Relaxed crystal structures

CoNi9 (Cmcm), relaxed in r2SCAN:
{"group": "Cmcm", "cell": {"a": 2.443, "b": 8.112, "c": 21.422}, "sites": [["Co", "4a", 0, 0, 0], ["Ni", "8f", 0, 0.2706, 0.0495], ["Ni", "8f", 0, 0.5419, 0.0984], ["Ni", "8f", 0, 0.8141, 0.1493], ["Ni", "8f", 0, 0.087, 0.1958], ["Ni", "4c", 0, 0.3594, 0.25]]}

CoNi7 (P21/m), relaxed in r2SCAN:
{"group": "P2_1/m", "cell": {"a": 4.903, "b": 25.523, "c": 4.25, "beta": 106.75}, "sites": [["Co", "2a", 0, 0, 0], ["Ni", "2b", 0.5, 0, 0], ["Ni", "4f", 0.136, 0.0407, 0.5444], ["Ni", "4f", 0.6369, 0.0413, 0.5483], ["Ni", "4f", 0.2719, 0.0829, 0.0893], ["Ni", "4f", 0.7738, 0.0824, 0.0932], ["Ni", "4f", 0.4099, 0.123, 0.636], ["Ni", "4f", 0.9073, 0.1236, 0.6321], ["Ni", "4f", 0.5462, 0.1667, 0.1823], ["Ni", "4f", 0.0447, 0.1658, 0.1776], ["Co", "4f", 0.6817, 0.2048, 0.7276], ["Ni", "4f", 0.1821, 0.2041, 0.7249], ["Ni", "2e", 0.8192, 0.25, 0.2679], ["Ni", "2e", 0.3154, 0.25, 0.27]]}

Co2Ni9 (Cmcm), relaxed in r2SCAN:
{"group": "Cmcm", "cell": {"a": 2.446, "b": 8.146, "c": 23.444}, "sites": [["Ni", "8f", 0, 0.1363, 0.0219], ["Ni", "8f", 0, 0.4094, 0.0679], ["Ni", "8f", 0, 0.6806, 0.1118], ["Ni", "8f", 0, 0.9538, 0.1587], ["Co", "8f", 0, 0.2256, 0.2008], ["Ni", "4c", 0, 0.4938, 0.25]]}

CoNi9 (Cmc21), relaxed in r2SCAN:
{"group": "Cmc2_1", "cell": {"a": 2.447, "b": 8.123, "c": 21.361}, "sites": [["Ni", "4a", 0, 0.003, 0], ["Ni", "4a", 0, 0.2754, 0.0498], ["Ni", "4a", 0, 0.5469, 0.0985], ["Ni", "4a", 0, 0.8194, 0.1499], ["Co", "4a", 0, 0.0905, 0.1961], ["Ni", "4a", 0, 0.3585, 0.25], ["Ni", "4a", 0, 0.0861, 0.3046], ["Ni", "4a", 0, 0.815, 0.3512], ["Ni", "4a", 0, 0.542, 0.4018], ["Ni", "4a", 0, 0.2692, 0.4507]]}

CoNi9 (P21), relaxed in r2SCAN:
{"group": "P2_1", "cell": {"a": 4.897, "b": 21.369, "c": 4.243, "beta": 106.97}, "sites": [["Ni", "2a", -0.0031, -0.0006, -0.0006], ["Ni", "2a", 0.4972, 0, 0.0015], ["Ni", "2a", 0.133, 0.0496, 0.5454], ["Ni", "2a", 0.6342, 0.049, 0.5467], ["Ni", "2a", 0.2701, 0.0979, 0.0912], ["Ni", "2a", 0.7673, 0.0982, 0.0874], ["Ni", "2a", 0.4054, 0.1497, 0.6347], ["Ni", "2a", 0.9044, 0.1488, 0.6314], ["Co", "2a", 0.5369, 0.196, 0.1767], ["Ni", "2a", 0.0394, 0.1951, 0.1779], ["Ni", "2a", 0.6812, 0.2496, 0.7185], ["Co", "2a", 0.1788, 0.2496, 0.723], ["Ni", "2a", 0.5468, 0.3043, 0.176], ["Ni", "2a", 0.0481, 0.3042, 0.1772], ["Ni", "2a", 0.4104, 0.3504, 0.6341], ["Ni", "2a", 0.9116, 0.3512, 0.6348], ["Ni", "2a", 0.2762, 0.4016, 0.0895], ["Ni", "2a", 0.7749, 0.4016, 0.0891], ["Ni", "2a", 0.1388, 0.45, 0.545], ["Ni", "2a", 0.6389, 0.4507, 0.5444]]}
